Relaxed point defects in InCdNaI4 (Pnma)

Each is one defect in a periodic cell, named by the atoms that it adds and removes. Nearby atoms may have rearranged, and its site needn't be the most stable one. Unless it was free, the lattice is the bulk crystal's, which may come from another functional.

Cd in place of one Na atom (Cd13I48In12Na11, charge +1), relaxed in r2SCAN:
84
Lattice="0 -13.3898 0 -13.9697 0 0 0 0 -16.7669" pbc="T T T"
I -5.286 -7.806 -16.353
I -5.285 -3.361 -16.351
I -5.294 -12.276 -16.345
I -1.184 -7.802 -15.372
I -1.183 -3.358 -15.374
I -1.209 -12.275 -15.348
Cd -8.045 -12.274 -15.135
Cd -8.032 -7.808 -15.139
Cd -8.031 -3.35 -15.137
Na -12.926 -10.054 -15.02
Na -12.907 -5.58 -15.034
Na -12.922 -1.108 -15.022
I -10.807 -12.275 -14.129
I -10.795 -7.817 -14.122
I -10.795 -3.345 -14.122
In -3.151 -10.029 -13.807
In -3.125 -5.579 -13.788
In -3.15 -1.131 -13.808
I -7.265 -10.053 -13.26
I -7.249 -5.583 -13.285
I -7.263 -1.107 -13.26
I -0.288 -10.049 -11.863
I -0.289 -1.114 -11.862
I -0.261 -5.579 -11.842
In -10.204 -9.97 -11.406
In -10.208 -1.196 -11.408
In -10.123 -5.584 -11.346
I -3.867 -12.274 -11.032
I -3.815 -7.806 -10.986
I -3.815 -3.355 -10.986
Na -5.939 -10.02 -10.141
Na -5.918 -5.584 -10.129
Na -5.938 -1.14 -10.141
Cd -1.124 -12.275 -10.008
Cd -1.062 -7.817 -9.996
Cd -1.063 -3.344 -9.995
I -8.176 -7.818 -9.791
I -8.178 -3.347 -9.8
I -8.238 -12.277 -9.687
I -12.298 -12.276 -8.851
I -12.26 -7.848 -8.822
I -12.259 -3.312 -8.821
I -1.739 -10.053 -7.956
I -1.739 -1.111 -7.957
I -1.658 -5.581 -7.912
I -5.761 -5.576 -6.975
I -5.906 -10.166 -6.94
I -5.905 -0.995 -6.943
Cd -8.05 -12.277 -6.771
Cd -12.914 -10.077 -6.824
Cd -12.887 -5.581 -6.774
Cd -12.913 -1.084 -6.826
Na -8.05 -7.768 -6.653
Na -8.061 -3.383 -6.673
I -10.002 -10.166 -5.876
I -10.003 -0.994 -5.873
I -10.147 -5.579 -5.742
In -3.851 -7.81 -5.363
In -3.849 -3.351 -5.365
In -3.752 -12.275 -5.319
I -13.634 -12.277 -4.921
I -13.612 -7.874 -4.924
I -13.614 -3.286 -4.925
I -6.743 -12.276 -3.494
I -6.716 -7.813 -3.491
I -6.715 -3.349 -3.492
In -10.788 -12.275 -2.883
In -10.795 -7.822 -2.913
In -10.793 -3.339 -2.912
I -3.175 -5.58 -2.715
I -3.179 -10.047 -2.628
I -3.179 -1.114 -2.628
Na -1.068 -12.275 -1.699
Na -1.054 -7.817 -1.744
Na -1.053 -3.343 -1.744
Cd -5.949 -10.047 -1.609
Cd -5.937 -5.582 -1.616
Cd -5.948 -1.118 -1.608
I -12.743 -5.58 -1.462
I -12.766 -10.057 -1.407
I -12.764 -1.102 -1.406
I -8.692 -10.033 -0.417
I -8.69 -5.578 -0.428
I -8.692 -1.124 -0.418

Cd in place of one In atom (Cd13I48In11Na12, charge +1), relaxed in r2SCAN:
84
Lattice="0 -13.3898 0 -13.9697 0 0 0 0 -16.7669" pbc="T T T"
I -5.357 -12.274 -16.464
I -5.252 -7.839 -16.385
I -5.251 -3.327 -16.383
I -1.222 -12.277 -15.419
I -1.184 -7.802 -15.389
I -1.177 -3.364 -15.389
Cd -8.074 -12.274 -15.115
Cd -8.042 -7.804 -15.104
Cd -8.042 -3.356 -15.101
Na -12.905 -10.04 -15.035
Na -12.882 -5.593 -15.006
Na -12.905 -1.122 -15.035
I -10.81 -12.276 -14.098
I -10.784 -7.797 -14.054
I -10.786 -3.366 -14.057
In -3.1 -10.037 -13.795
In -3.1 -5.581 -13.787
In -3.1 -1.128 -13.797
I -7.204 -10.048 -13.299
I -7.179 -5.581 -13.271
I -7.205 -1.113 -13.296
I -0.209 -10.042 -11.904
I -0.233 -5.581 -11.872
I -0.21 -1.12 -11.905
In -10.104 -10.032 -11.327
In -10.054 -5.579 -11.293
In -10.105 -1.132 -11.323
I -3.741 -12.275 -11.037
I -3.771 -7.82 -11.005
I -3.771 -3.348 -11.011
Na -5.838 -10.073 -10.138
Na -5.875 -5.581 -10.123
Na -5.836 -1.089 -10.14
Cd -0.983 -12.276 -10.037
Cd -1.006 -7.829 -10.018
Cd -1.006 -3.332 -10.021
I -8.086 -12.276 -9.819
I -8.071 -7.871 -9.723
I -8.072 -3.29 -9.721
I -12.206 -12.273 -8.845
I -12.221 -7.792 -8.819
I -12.219 -3.367 -8.82
I -1.638 -10.041 -7.99
I -1.67 -5.579 -7.962
I -1.635 -1.122 -7.995
I -5.774 -5.575 -6.968
I -5.607 -10.209 -6.811
Cd -12.882 -10.034 -6.805
Cd -12.892 -5.579 -6.764
Cd -12.881 -1.126 -6.808
I -5.598 -0.945 -6.808
Na -8.187 -12.279 -6.746
Na -8.04 -7.8 -6.593
Na -8.047 -3.359 -6.592
I -10.144 -10.03 -5.763
I -10.144 -1.131 -5.761
I -10.148 -5.582 -5.707
In -3.677 -7.723 -5.51
In -3.678 -3.435 -5.497
I -13.706 -12.277 -4.952
Cd -4.741 -12.271 -4.886
I -13.694 -7.813 -4.904
I -13.693 -3.348 -4.904
I -6.748 -7.798 -3.494
I -6.746 -3.36 -3.493
I -7.178 -12.274 -3.386
In -10.979 -12.276 -2.998
I -3.404 -10.25 -3.017
In -10.807 -7.831 -2.961
In -10.805 -3.333 -2.961
I -3.404 -0.912 -3.014
I -3.159 -5.579 -2.656
Na -1.102 -12.283 -1.81
Na -0.991 -7.741 -1.762
Na -0.99 -3.418 -1.762
Cd -6.068 -9.965 -1.575
Cd -5.936 -5.582 -1.623
Cd -6.064 -1.197 -1.569
I -12.867 -10.044 -1.436
I -12.703 -5.581 -1.39
I -12.862 -1.118 -1.435
I -8.779 -9.998 -0.372
I -8.655 -5.58 -0.387
I -8.776 -1.158 -0.37

In in place of one I atom (Cd12I47In13Na12, charge +2), relaxed in r2SCAN:
84
Lattice="0 -13.3898 0 -13.9697 0 0 0 0 -16.7669" pbc="T T T"
I -5.2 -12.279 -16.308
I -5.28 -7.815 -16.229
I -5.281 -3.362 -16.228
I -1.151 -12.276 -15.369
I -1.171 -7.83 -15.391
I -1.173 -3.339 -15.389
Cd -7.947 -12.279 -15.217
Na -12.887 -10.033 -15.087
Cd -8.044 -7.803 -15.063
Cd -8.048 -3.361 -15.064
Na -12.888 -1.135 -15.087
Na -12.902 -5.585 -15.042
I -10.742 -12.276 -14.067
I -10.795 -7.834 -13.978
I -10.796 -3.33 -13.977
In -3.168 -10.049 -13.922
In -3.146 -5.586 -13.923
In -3.162 -1.115 -13.921
I -7.169 -10.126 -13.193
I -7.247 -5.582 -13.191
I -7.171 -1.045 -13.189
I -0.195 -10.054 -11.918
I -0.166 -5.584 -11.92
I -0.191 -1.106 -11.923
In -8.955 -12.277 -11.473
In -10.066 -5.585 -11.244
In -10.772 -9.643 -11.143
I -3.742 -7.737 -11.106
I -3.741 -3.428 -11.109
In -10.756 -1.528 -11.143
I -3.822 -12.277 -11.031
Na -5.644 -9.867 -10.063
Cd -1.023 -7.786 -10.068
Na -5.948 -5.594 -10.104
Cd -1.019 -3.373 -10.077
Cd -1.041 -12.276 -10.027
Na -5.632 -1.303 -10.049
I -8.186 -7.958 -9.796
I -8.174 -3.215 -9.798
I -12.148 -12.275 -8.86
I -12.217 -7.812 -8.86
I -12.214 -3.347 -8.864
I -1.642 -10.048 -8.025
I -1.602 -5.579 -7.984
I -1.645 -1.115 -8.028
I -5.839 -10.116 -6.99
I -5.788 -5.582 -6.974
I -5.843 -1.044 -6.985
Cd -12.896 -10.071 -6.767
Cd -12.896 -1.087 -6.768
Na -8.035 -7.811 -6.647
Cd -12.977 -5.577 -6.579
Na -8.033 -3.353 -6.647
Na -7.99 -12.275 -6.194
I -10.148 -10.03 -5.799
I -10.19 -5.581 -5.829
I -10.148 -1.134 -5.792
In -3.823 -12.277 -5.352
In -3.896 -7.826 -5.339
In -3.893 -3.338 -5.336
I -13.701 -12.273 -4.937
I -13.725 -7.862 -4.917
I -13.725 -3.295 -4.916
I -6.743 -7.818 -3.424
I -6.743 -3.348 -3.423
I -6.692 -12.28 -3.348
In -10.843 -12.274 -2.951
In -10.81 -7.803 -2.969
In -10.809 -3.355 -2.966
I -3.156 -10.027 -2.595
I -3.205 -5.582 -2.604
I -3.156 -1.135 -2.595
Na -1.055 -12.275 -1.733
Na -1.042 -7.795 -1.75
Na -1.042 -3.366 -1.749
Cd -5.949 -5.585 -1.555
I -12.752 -10.046 -1.454
Cd -5.884 -10 -1.537
Cd -5.881 -1.175 -1.531
I -12.751 -1.114 -1.453
I -12.761 -5.58 -1.435
I -8.67 -10.021 -0.33
I -8.701 -5.584 -0.325
I -8.67 -1.144 -0.333

In in place of one I atom (Cd12I47In13Na12, charge +4), relaxed in r2SCAN:
84
Lattice="0 -13.3898 0 -13.9697 0 0 0 0 -16.7669" pbc="T T T"
I -4.944 -12.285 -16.502
I -5.335 -7.854 -16.314
I -5.333 -3.309 -16.311
Cd -7.545 -12.272 -15.453
I -0.985 -12.276 -15.482
I -1.255 -7.795 -15.355
I -1.246 -3.37 -15.354
Na -12.986 -9.86 -15.283
Na -12.984 -1.298 -15.278
Cd -8.049 -7.768 -15.166
Cd -8.045 -3.385 -15.164
Na -12.969 -5.588 -14.973
In -3.131 -10.14 -14.076
In -3.135 -1.027 -14.077
I -10.712 -8.087 -13.86
In -3.242 -5.578 -13.926
I -10.706 -3.071 -13.865
I -7.159 -10.192 -13.296
I -7.148 -0.97 -13.294
I -7.316 -5.58 -13.224
I -13.898 -10.264 -11.938
I -0.209 -5.582 -11.874
I -13.881 -0.899 -11.941
In -11.657 -12.276 -11.499
In -9.565 -10.183 -11.545
In -9.551 -0.966 -11.544
In -10.418 -5.573 -11.322
I -3.628 -7.947 -11.215
I -3.631 -3.225 -11.21
I -3.767 -12.28 -11.147
Na -5.617 -5.598 -10.415
Na -5.628 -10.03 -9.96
I -8.358 -8.094 -9.975
I -8.361 -3.061 -9.972
Cd -1.193 -12.278 -9.908
Cd -1.068 -7.676 -9.885
Cd -1.072 -3.5 -9.882
Na -5.623 -1.131 -9.947
I -8.04 -12.268 -9.739
I -12.329 -7.808 -8.812
I -12.334 -3.359 -8.809
I -12.167 -12.277 -8.701
I -1.693 -10.044 -8.027
I -1.69 -1.125 -8.028
I -1.838 -5.588 -7.924
I -6.078 -5.58 -7.366
I -5.878 -10.03 -6.906
I -5.872 -1.13 -6.897
Cd -12.95 -5.582 -6.754
Cd -13.002 -9.876 -6.592
Na -8.141 -7.833 -6.63
Na -8.138 -3.323 -6.63
Cd -13.006 -1.288 -6.589
Na -8.11 -12.277 -6.448
I -10.214 -5.579 -5.811
I -10.235 -10.002 -5.733
I -10.24 -1.16 -5.733
In -3.842 -12.267 -5.425
In -4.023 -7.691 -5.419
In -4.019 -3.469 -5.405
I -13.765 -12.276 -5.007
I -13.855 -7.715 -4.871
I -13.861 -3.449 -4.872
I -6.871 -7.754 -3.465
I -6.87 -3.397 -3.456
I -6.753 -12.272 -3.413
In -10.812 -12.277 -3.011
In -10.863 -7.741 -2.984
In -10.865 -3.421 -2.979
I -3.187 -9.97 -2.799
I -3.187 -1.193 -2.802
I -3.268 -5.58 -2.561
Na -1.08 -12.284 -1.906
Cd -5.9 -9.951 -1.754
Na -1.095 -7.782 -1.748
Na -1.095 -3.378 -1.748
Cd -5.896 -1.199 -1.746
I -12.787 -10.023 -1.563
Cd -5.999 -5.58 -1.601
I -12.783 -1.145 -1.557
I -12.81 -5.583 -1.32
I -8.684 -10.111 -0.31
I -8.782 -5.576 -0.316
I -8.684 -1.042 -0.306

In in place of one I atom (Cd12I47In13Na12, charge -2), relaxed in r2SCAN:
84
Lattice="0 -13.3898 0 -13.9697 0 0 0 0 -16.7669" pbc="T T T"
I -5.299 -12.277 -16.299
I -5.3 -7.828 -16.312
I -5.295 -3.336 -16.312
I -1.184 -12.283 -15.351
I -1.242 -7.793 -15.432
I -1.238 -3.369 -15.437
Cd -8.052 -12.275 -15.165
Cd -8.062 -7.818 -15.152
Cd -8.06 -3.343 -15.151
Na -12.973 -10.012 -14.977
Na -12.976 -5.589 -15.019
Na -12.965 -1.156 -14.982
I -10.813 -12.275 -14.169
I -10.818 -7.812 -14.115
I -10.818 -3.356 -14.112
In -3.26 -5.581 -13.895
In -3.13 -10.025 -13.796
In -3.134 -1.143 -13.801
I -7.29 -10.058 -13.258
I -7.27 -5.583 -13.297
I -7.292 -1.105 -13.256
I -0.284 -9.924 -11.968
I -0.295 -1.234 -11.97
I -0.385 -5.584 -11.924
In -10.115 -1.144 -11.354
In -10.113 -10.016 -11.35
In -10.234 -5.58 -11.267
I -3.922 -7.763 -11.205
I -3.928 -3.394 -11.195
I -3.879 -12.276 -11.085
Na -5.972 -5.583 -10.226
Cd -1.124 -12.273 -9.967
Na -5.849 -10.025 -10.006
Cd -1.127 -7.828 -10.042
Cd -1.133 -3.332 -10.033
Na -5.858 -1.13 -10.008
I -8.18 -7.836 -9.799
I -8.182 -3.324 -9.797
I -8.271 -12.274 -9.681
I -12.195 -7.63 -9.001
I -12.189 -3.524 -9.002
In -13.112 -12.27 -8.078
I -2.045 -9.622 -7.956
I -1.678 -5.585 -7.995
I -2.031 -1.518 -7.944
I -5.702 -5.583 -7.117
I -5.81 -10.045 -6.874
Cd -12.468 -9.893 -6.928
Cd -12.444 -1.257 -6.939
I -5.81 -1.122 -6.878
Cd -12.823 -5.577 -6.834
Na -7.913 -7.773 -6.635
Na -7.912 -3.396 -6.634
Na -7.987 -12.276 -6.498
I -10.035 -5.586 -5.792
In -3.637 -7.827 -5.625
In -3.622 -3.342 -5.64
I -9.836 -9.944 -5.476
I -9.829 -1.221 -5.478
In -3.582 -12.282 -5.366
I -13.539 -7.803 -4.975
I -13.528 -3.351 -4.983
I -0.143 -12.276 -4.717
I -6.724 -12.273 -3.414
I -6.724 -7.767 -3.444
I -6.724 -3.398 -3.443
In -11.203 -12.275 -3.191
In -10.731 -7.787 -2.942
In -10.735 -3.377 -2.946
I -3.179 -10.043 -2.61
I -3.109 -5.581 -2.558
I -3.181 -1.121 -2.618
Na -1.028 -7.797 -1.809
Na -1.026 -3.361 -1.812
Na -1.047 -12.288 -1.691
Cd -5.933 -10.029 -1.641
Cd -5.877 -5.582 -1.635
Cd -5.934 -1.137 -1.643
I -12.772 -9.983 -1.353
I -12.77 -5.579 -1.386
I -12.765 -1.18 -1.354
I -8.694 -10.038 -0.415
I -8.696 -5.581 -0.394
I -8.693 -1.121 -0.413

In in place of one I atom (Cd12I47In13Na12, charge -4), relaxed in r2SCAN:
84
Lattice="0 -13.3898 0 -13.9697 0 0 0 0 -16.7669" pbc="T T T"
I -5.233 -12.271 -16.328
I -5.289 -7.82 -16.338
I -5.283 -3.35 -16.332
I -1.256 -7.778 -15.521
I -1.257 -3.389 -15.516
I -1.13 -12.275 -15.332
Cd -8.068 -7.833 -15.101
Na -12.938 -5.581 -15.064
Cd -8.067 -3.331 -15.098
Cd -8.04 -12.275 -14.994
Na -12.909 -1.179 -14.953
Na -12.906 -9.988 -14.949
I -10.816 -7.773 -14.172
I -10.815 -3.386 -14.164
I -10.809 -12.277 -13.957
In -3.214 -5.586 -13.902
In -3.111 -10.011 -13.754
In -3.112 -1.151 -13.756
I -7.164 -10.028 -13.278
I -7.219 -5.584 -13.289
I -7.162 -1.135 -13.281
I -0.308 -9.816 -12.041
I -0.424 -5.591 -11.981
I -0.305 -1.341 -12.042
In -10.24 -5.589 -11.159
I -3.916 -12.276 -11.076
I -3.923 -7.794 -11.112
I -3.929 -3.381 -11.138
In -10.741 -10.283 -10.883
In -10.749 -0.882 -10.874
Na -6.027 -5.583 -10.155
Na -6.014 -10.063 -10.09
Na -6.013 -1.101 -10.092
Cd -1.092 -7.822 -10.015
Cd -1.093 -3.356 -10.034
I -8.261 -12.277 -9.681
Cd -1.188 -12.276 -9.717
I -8.183 -7.801 -9.709
I -8.186 -3.366 -9.721
In -12.441 -12.27 -9.262
I -12.244 -7.589 -8.961
I -12.243 -3.582 -8.966
I -1.76 -5.589 -7.983
I -1.948 -9.688 -7.893
I -1.955 -1.491 -7.918
Cd -12.602 -0.707 -7.164
Cd -12.604 -10.469 -7.14
I -5.718 -5.567 -6.999
I -5.754 -10.059 -6.906
I -5.753 -1.098 -6.91
Cd -12.87 -5.583 -6.759
Na -7.941 -7.822 -6.603
Na -7.956 -3.325 -6.627
Na -7.985 -12.272 -6.54
I -10.018 -5.579 -5.773
In -3.606 -7.815 -5.664
In -3.602 -3.332 -5.647
I -9.909 -10.015 -5.496
I -9.914 -1.14 -5.501
In -3.542 -12.272 -5.412
I -13.549 -7.833 -4.954
I -13.549 -3.335 -4.96
I -13.897 -12.278 -4.669
I -6.663 -12.273 -3.438
I -6.732 -7.812 -3.427
I -6.717 -3.347 -3.444
In -10.996 -12.277 -3.092
In -10.776 -3.349 -3.051
In -10.772 -7.809 -3.045
I -3.149 -10.041 -2.647
I -3.138 -5.581 -2.593
I -3.136 -1.106 -2.632
Na -0.97 -7.787 -1.919
Na -0.968 -3.372 -1.917
Na -0.98 -12.256 -1.698
Cd -5.912 -10.052 -1.596
Cd -5.913 -5.578 -1.64
Cd -5.91 -1.112 -1.595
I -12.748 -5.58 -1.412
I -12.728 -9.98 -1.323
I -12.734 -1.176 -1.323
I -8.669 -10.09 -0.371
I -8.671 -5.576 -0.404
I -8.677 -1.075 -0.372

In in place of one I atom (Cd12I47In13Na12, charge +3, atomic moments summing to 0.7 μB), relaxed in r2SCAN:
84
Lattice="0 -13.3898 0 -13.9697 0 0 0 0 -16.7669" pbc="T T T"
I -4.931 -12.283 -16.477
I -5.315 -7.854 -16.347
I -5.313 -3.315 -16.344
I -0.929 -12.278 -15.4
I -1.258 -7.776 -15.381
I -1.255 -3.384 -15.378
Cd -7.512 -12.276 -15.349
Na -12.978 -9.826 -15.235
Cd -8.043 -7.79 -15.21
Cd -8.04 -3.37 -15.203
Na -12.977 -1.335 -15.235
Na -12.917 -5.58 -14.973
In -3.087 -10.105 -13.959
I -10.745 -7.959 -13.994
I -10.743 -3.201 -13.99
In -3.09 -1.056 -13.957
In -3.247 -5.58 -13.879
I -7.221 -10.152 -13.273
I -7.294 -5.581 -13.286
I -7.213 -1.014 -13.271
I -0.181 -10.137 -11.89
I -0.229 -5.582 -11.901
I -0.176 -1.023 -11.89
In -11.772 -12.281 -11.753
In -9.678 -10.046 -11.407
In -10.293 -5.581 -11.388
In -9.668 -1.115 -11.403
I -3.825 -12.275 -11.062
I -3.719 -7.878 -11.15
I -3.72 -3.282 -11.147
Na -5.771 -5.588 -10.312
Na -5.701 -10.023 -9.975
Cd -1.042 -7.748 -9.984
Cd -1.046 -3.424 -9.98
Na -5.703 -1.134 -9.972
I -8.231 -7.943 -9.893
I -8.226 -3.222 -9.89
Cd -1.231 -12.277 -9.833
I -8.137 -12.272 -9.72
I -12.278 -12.275 -8.824
I -12.293 -7.837 -8.842
I -12.297 -3.327 -8.843
I -1.722 -10.014 -7.965
I -1.753 -5.585 -7.989
I -1.722 -1.154 -7.968
I -5.972 -5.581 -7.198
I -5.864 -10.04 -6.911
I -5.865 -1.118 -6.911
Cd -12.945 -5.582 -6.81
Cd -12.987 -9.904 -6.651
Cd -12.988 -1.257 -6.652
Na -8.124 -7.833 -6.624
Na -8.124 -3.325 -6.623
Na -8.096 -12.274 -6.482
I -10.222 -10.023 -5.774
I -10.21 -5.581 -5.828
I -10.226 -1.138 -5.775
In -3.821 -12.272 -5.439
In -3.947 -7.728 -5.446
In -3.948 -3.427 -5.438
I -13.73 -12.275 -5
I -13.796 -7.727 -4.893
I -13.8 -3.435 -4.896
I -6.826 -7.783 -3.477
I -6.826 -3.371 -3.472
I -6.72 -12.275 -3.429
In -10.816 -12.276 -3.029
In -10.857 -7.753 -2.994
In -10.864 -3.411 -2.998
I -3.159 -9.997 -2.781
I -3.156 -1.164 -2.782
I -3.242 -5.58 -2.618
Na -1.062 -12.275 -1.839
Na -1.09 -7.782 -1.76
Na -1.088 -3.377 -1.758
Cd -5.88 -9.979 -1.732
Cd -5.874 -1.179 -1.724
Cd -5.976 -5.58 -1.634
I -12.771 -10.023 -1.527
I -12.771 -1.137 -1.527
I -12.792 -5.582 -1.345
I -8.74 -5.578 -0.388
I -8.657 -10.148 -0.311
I -8.657 -1.016 -0.306

In in place of one I atom (Cd12I47In13Na12, charge -1, atomic moments summing to 0.5 μB), relaxed in r2SCAN:
84
Lattice="0 -13.3898 0 -13.9697 0 0 0 0 -16.7669" pbc="T T T"
I -5.268 -12.275 -16.316
I -5.267 -7.809 -16.338
I -5.265 -3.356 -16.338
I -1.169 -12.274 -15.351
I -1.211 -7.815 -15.365
I -1.21 -3.343 -15.368
Cd -8.029 -12.276 -15.168
Cd -8.04 -7.815 -15.171
Cd -8.038 -3.345 -15.169
Na -12.933 -10.025 -14.974
Na -12.945 -5.578 -15.026
Na -12.935 -1.137 -14.973
I -10.791 -12.279 -14.156
I -10.805 -7.81 -14.132
I -10.805 -3.35 -14.132
In -3.244 -5.579 -13.89
In -3.15 -10.047 -13.819
In -3.148 -1.114 -13.818
I -7.259 -10.043 -13.265
I -7.249 -5.58 -13.299
I -7.258 -1.12 -13.261
I -0.399 -5.579 -11.923
I -0.289 -10.057 -11.823
I -0.286 -1.099 -11.82
In -10.076 -10.007 -11.374
In -10.077 -1.155 -11.377
In -10.129 -5.581 -11.347
I -3.923 -7.783 -11.187
I -3.921 -3.374 -11.182
I -3.91 -12.275 -11.065
Na -5.951 -5.58 -10.189
Cd -1.166 -7.818 -10.053
Na -5.883 -10.034 -10.014
Cd -1.164 -3.336 -10.048
Na -5.892 -1.128 -10.02
Cd -1.241 -12.266 -9.843
I -8.167 -7.82 -9.778
I -8.17 -3.345 -9.778
I -8.267 -12.275 -9.703
I -12.216 -7.636 -9.022
I -12.211 -3.533 -9.025
I -2.015 -9.745 -8.011
I -1.692 -5.579 -7.996
I -2.001 -1.4 -8.006
In -13.047 -12.285 -7.77
I -5.689 -5.582 -7.065
Cd -12.527 -9.739 -7.001
Cd -12.482 -1.427 -7.001
I -5.824 -10.043 -6.893
I -5.816 -1.116 -6.9
Cd -12.842 -5.581 -6.832
Na -7.939 -7.763 -6.605
Na -7.93 -3.405 -6.605
Na -7.996 -12.279 -6.528
I -10.065 -5.583 -5.792
I -9.907 -9.967 -5.569
In -3.677 -7.859 -5.591
In -3.666 -3.303 -5.603
I -9.885 -1.209 -5.553
In -3.687 -12.278 -5.371
I -13.582 -7.809 -5.005
I -13.574 -3.35 -5.007
I -0.108 -12.276 -4.759
I -6.701 -7.778 -3.466
I -6.699 -3.388 -3.465
I -6.702 -12.278 -3.438
In -11.145 -12.275 -3.153
In -10.731 -7.793 -2.937
In -10.735 -3.376 -2.93
I -3.168 -10.041 -2.622
I -3.111 -5.581 -2.644
I -3.169 -1.12 -2.624
Na -1.053 -12.28 -1.711
Na -1.065 -7.802 -1.743
Cd -5.871 -5.582 -1.655
Na -1.062 -3.362 -1.749
Cd -5.921 -10.028 -1.642
Cd -5.919 -1.139 -1.641
I -12.772 -9.99 -1.368
I -12.782 -5.585 -1.408
I -12.769 -1.173 -1.367
I -8.687 -10.036 -0.445
I -8.683 -5.579 -0.428
I -8.685 -1.128 -0.441

In in place of one I atom (Cd12I47In13Na12, charge -3, atomic moments summing to 0.5 μB), relaxed in r2SCAN:
84
Lattice="0 -13.3898 0 -13.9697 0 0 0 0 -16.7669" pbc="T T T"
I -5.232 -12.274 -16.348
I -5.274 -7.81 -16.349
I -5.271 -3.355 -16.347
I -1.223 -7.772 -15.508
I -1.218 -3.392 -15.501
I -1.145 -12.278 -15.381
Cd -8.062 -7.843 -15.093
Na -12.879 -5.597 -15.077
Cd -8.066 -3.317 -15.095
Cd -8.054 -12.275 -15.003
Na -12.881 -10.018 -14.974
Na -12.882 -1.14 -14.974
I -10.8 -7.821 -14.111
I -10.806 -3.346 -14.115
I -10.803 -12.274 -13.933
In -3.21 -5.584 -13.896
In -3.14 -1.163 -13.851
In -3.138 -10.003 -13.846
I -7.14 -10.042 -13.29
I -7.222 -5.581 -13.29
I -7.139 -1.122 -13.293
I -0.337 -9.836 -12.049
I -0.452 -5.583 -11.962
I -0.335 -1.328 -12.049
In -10.212 -5.58 -11.248
I -3.87 -12.277 -11.091
I -3.963 -7.784 -11.122
I -3.963 -3.382 -11.123
In -10.909 -10.383 -10.631
In -10.927 -0.783 -10.645
Na -6.102 -5.589 -10.171
Na -6.029 -10.058 -10.129
Na -6.037 -1.111 -10.137
Cd -1.139 -12.274 -9.967
Cd -1.172 -7.812 -10.027
Cd -1.173 -3.354 -10.031
I -8.258 -7.859 -9.755
I -8.254 -3.31 -9.757
I -8.29 -12.275 -9.656
I -12.267 -7.595 -9.008
I -12.264 -3.569 -9.011
In -12.64 -12.273 -8.773
I -1.757 -5.58 -7.951
I -1.914 -1.419 -7.957
I -1.916 -9.74 -7.949
Cd -12.534 -10.189 -6.96
I -5.748 -10.061 -6.953
I -5.701 -5.579 -7.049
I -5.749 -1.093 -6.958
Cd -12.521 -0.982 -6.977
Cd -12.854 -5.583 -6.792
Na -7.92 -7.797 -6.649
Na -7.916 -3.363 -6.648
Na -7.967 -12.267 -6.526
I -10.026 -5.582 -5.795
In -3.619 -7.853 -5.663
In -3.61 -3.299 -5.675
In -3.6 -12.273 -5.475
I -9.856 -9.99 -5.463
I -9.853 -1.167 -5.469
I -13.508 -7.878 -5.011
I -13.504 -3.284 -5.015
I -13.794 -12.282 -4.707
I -6.7 -3.354 -3.45
I -6.651 -12.274 -3.447
I -6.701 -7.803 -3.449
In -10.966 -12.275 -3.037
In -10.702 -7.79 -2.972
In -10.707 -3.37 -2.975
I -3.135 -10.05 -2.664
I -3.132 -1.104 -2.662
I -3.116 -5.577 -2.645
Na -1.007 -7.805 -1.885
Na -1.01 -3.357 -1.874
Na -0.957 -12.272 -1.765
Cd -5.897 -10.047 -1.605
Cd -5.885 -5.579 -1.648
Cd -5.895 -1.115 -1.604
I -12.764 -5.583 -1.467
I -12.716 -9.965 -1.347
I -12.718 -1.196 -1.348
I -8.667 -10.075 -0.379
I -8.669 -5.577 -0.388
I -8.667 -1.081 -0.377

In in place of one Na atom (Cd12I48In13Na11, charge +2), relaxed in r2SCAN:
84
Lattice="0 -13.3898 0 -13.9697 0 0 0 0 -16.7669" pbc="T T T"
I -5.338 -12.276 -16.458
I -5.283 -7.791 -16.351
I -5.282 -3.378 -16.348
I -1.18 -7.803 -15.378
I -1.178 -3.357 -15.381
I -1.238 -12.275 -15.346
Cd -8.064 -12.275 -15.155
Cd -8.036 -7.802 -15.127
Cd -8.036 -3.358 -15.122
Na -12.942 -10.067 -15.015
Na -12.907 -5.58 -15.033
Na -12.941 -1.093 -15.015
I -10.814 -12.276 -14.151
I -10.795 -7.834 -14.1
I -10.797 -3.328 -14.098
In -3.149 -10.019 -13.816
In -3.115 -5.581 -13.784
In -3.148 -1.147 -13.815
I -7.258 -10.079 -13.277
I -7.252 -5.583 -13.284
I -7.258 -1.084 -13.276
I -0.289 -10.053 -11.853
I -0.29 -1.107 -11.854
I -0.234 -5.579 -11.835
In -10.218 -9.962 -11.437
In -10.22 -1.208 -11.433
In -10.129 -5.585 -11.344
I -3.903 -12.275 -11.056
I -3.81 -7.804 -10.985
I -3.81 -3.357 -10.985
Na -5.946 -10.017 -10.193
Na -5.919 -5.581 -10.154
Na -5.947 -1.145 -10.194
Cd -1.162 -12.276 -10.032
Cd -1.059 -7.806 -10.012
Cd -1.06 -3.353 -10.012
I -8.174 -7.828 -9.807
I -8.177 -3.335 -9.805
I -8.259 -12.279 -9.472
I -12.331 -12.275 -8.814
I -12.259 -7.881 -8.812
I -12.258 -3.278 -8.81
I -1.799 -10.057 -7.965
I -1.801 -1.111 -7.965
I -1.632 -5.581 -7.899
I -5.87 -10.178 -6.95
I -5.742 -5.579 -6.986
I -5.869 -0.981 -6.955
Cd -13.02 -10.082 -6.853
Cd -13.024 -1.078 -6.851
Cd -12.876 -5.579 -6.777
Na -8.061 -7.727 -6.685
Na -8.062 -3.43 -6.684
In -7.913 -12.275 -6.561
I -9.903 -10.197 -5.863
I -9.905 -0.959 -5.862
I -10.153 -5.58 -5.736
In -3.561 -12.275 -5.315
In -3.814 -7.764 -5.341
In -3.814 -3.391 -5.339
I -13.618 -12.275 -4.917
I -13.588 -7.898 -4.931
I -13.588 -3.265 -4.929
I -6.836 -12.278 -3.6
I -6.714 -7.798 -3.511
I -6.714 -3.362 -3.51
In -10.783 -7.814 -2.869
In -10.783 -3.349 -2.867
In -10.787 -12.275 -2.789
I -3.208 -10.062 -2.668
I -3.172 -5.578 -2.725
I -3.208 -1.099 -2.666
Na -1.055 -7.831 -1.752
Na -1.044 -3.324 -1.755
Na -1.071 -12.274 -1.682
Cd -5.961 -9.968 -1.6
Cd -5.947 -5.582 -1.611
Cd -5.959 -1.2 -1.594
I -12.754 -5.58 -1.473
I -12.773 -10.059 -1.399
I -12.771 -1.098 -1.399
I -8.699 -10.018 -0.433
I -8.699 -5.577 -0.42
I -8.698 -1.138 -0.429
